Relaxed crystal structures

AlRuO3 (R32), relaxed in r2SCAN:
{"group": "R32", "cell": {"a": 4.991, "c": 13.164}, "sites": [["Ru", "6c", 0, 0, 0.0918], ["Al", "6c", 0, 0, 0.3996], ["O", "9d", 0.3434, 0, 0], ["O", "9e", 0.707, 0, 0.5]]}
